Relaxed structures: Fm-3m Ag(100) on Pnma BaCeO3(010)

5 cells of Ag(100) on 1 of BaCeO3(010), with [031] along [100]; the film is strained by −3.5% and −3.8% in the plane and +4.7% along its normal. The learned potential PET-MAD placed the film on the substrate, for up to three pairs of terminations. DFT then relaxed up to 6 Å on each side of the interface, with the rest of the substrate held and the rest of the film rigid, and the same atoms of each slab alone.

The interface (Ag30Ba10Ce10O30), relaxed in r2SCAN+rVV10:
80
Lattice="6.2092 0 0 0 6.2326 0 0 0 46.08" pbc="T T F"
O 3.321 3.578 6.527
O 0.221 5.765 6.526
Ba 5.971 3.268 6.568
Ba 2.868 6.078 6.57
O 4.304 1.198 8.28
O 1.199 1.917 8.281
Ce 6.197 0.03 8.623
Ce 3.092 3.086 8.623
O 5.048 4.304 8.886
O 1.945 5.045 8.888
O 6.076 0.482 10.846
O 2.976 2.635 10.846
Ba 0.153 3.139 10.878
Ba 3.259 6.213 10.88
O 4.842 4.493 12.683
O 1.737 4.856 12.683
Ce 0 0 13.056
Ce 3.105 3.116 13.056
O 4.472 1.377 13.43
O 1.368 1.74 13.43
Ba 2.965 0.041 15.248
Ba 6.07 3.075 15.248
O 3.206 3.612 15.248
O 0.101 5.737 15.248
O 4.472 1.377 17.066
O 1.368 1.74 17.066
Ce 0 0 17.439
Ce 3.105 3.116 17.439
O 4.842 4.493 17.812
O 1.737 4.856 17.812
O 6.108 0.496 19.63
O 3.003 2.62 19.63
Ba 0.14 3.158 19.63
Ba 3.244 6.191 19.63
O 4.842 4.493 21.448
O 1.737 4.856 21.448
Ce 0.004 0.006 21.815
Ce 3.11 3.11 21.816
O 4.473 1.377 22.165
O 1.371 1.738 22.172
Ba 2.996 0.027 24.044
O 3.183 3.587 24.041
O 0.054 5.754 24.03
Ba 6.101 3.085 24.054
O 4.575 1.465 25.7
O 1.475 1.627 25.694
Ce 6.191 0.003 26.147
Ce 3.085 3.102 26.154
O 1.69 4.814 26.41
O 4.827 4.498 26.46
Ag 5.346 3.781 28.726
Ag 1.678 5.003 28.799
Ag 4.141 0.064 28.906
Ag 0.418 1.316 29.017
Ag 2.893 2.487 29.128
Ag 1.015 3.196 31.049
Ag 3.531 4.409 31.026
Ag 5.995 5.62 30.984
Ag 2.263 0.61 31.08
Ag 4.78 1.911 31.071
Ag 4.148 0.033 33.178
Ag 0.414 1.277 33.177
Ag 2.892 2.524 33.174
Ag 5.374 3.777 33.185
Ag 1.652 5.015 33.195
Ag 2.275 0.656 35.31
Ag 4.759 1.902 35.31
Ag 1.033 3.149 35.31
Ag 3.517 4.395 35.31
Ag 6.001 5.642 35.31
Ag 4.129 0.025 37.452
Ag 0.404 1.272 37.452
Ag 2.887 2.518 37.452
Ag 5.371 3.765 37.452
Ag 1.645 5.011 37.452
Ag 2.265 0.649 39.567
Ag 4.749 1.895 39.567
Ag 1.023 3.142 39.567
Ag 3.507 4.389 39.567
Ag 5.991 5.635 39.567

The strained slab of Fm-3m Ag(100) alone (Ag30), relaxed in r2SCAN+rVV10:
30
Lattice="6.2092 0 0 0 6.2326 0 0 0 24" pbc="T T F"
Ag 4.131 0.024 6.674
Ag 0.406 1.271 6.674
Ag 2.889 2.517 6.674
Ag 5.373 3.764 6.674
Ag 1.648 5.01 6.674
Ag 2.27 0.647 8.79
Ag 4.753 1.894 8.79
Ag 1.028 3.14 8.79
Ag 3.511 4.387 8.79
Ag 5.995 5.633 8.79
Ag 4.135 0.025 10.93
Ag 0.41 1.271 10.93
Ag 2.893 2.518 10.93
Ag 5.377 3.764 10.93
Ag 1.651 5.011 10.93
Ag 2.276 0.65 13.069
Ag 4.76 1.896 13.069
Ag 1.034 3.143 13.069
Ag 3.518 4.389 13.069
Ag 6.002 5.636 13.069
Ag 4.13 0.02 15.211
Ag 0.405 1.266 15.211
Ag 2.888 2.513 15.211
Ag 5.372 3.759 15.211
Ag 1.646 5.006 15.211
Ag 2.266 0.643 17.326
Ag 4.75 1.89 17.326
Ag 1.024 3.136 17.326
Ag 3.508 4.383 17.326
Ag 5.992 5.629 17.326
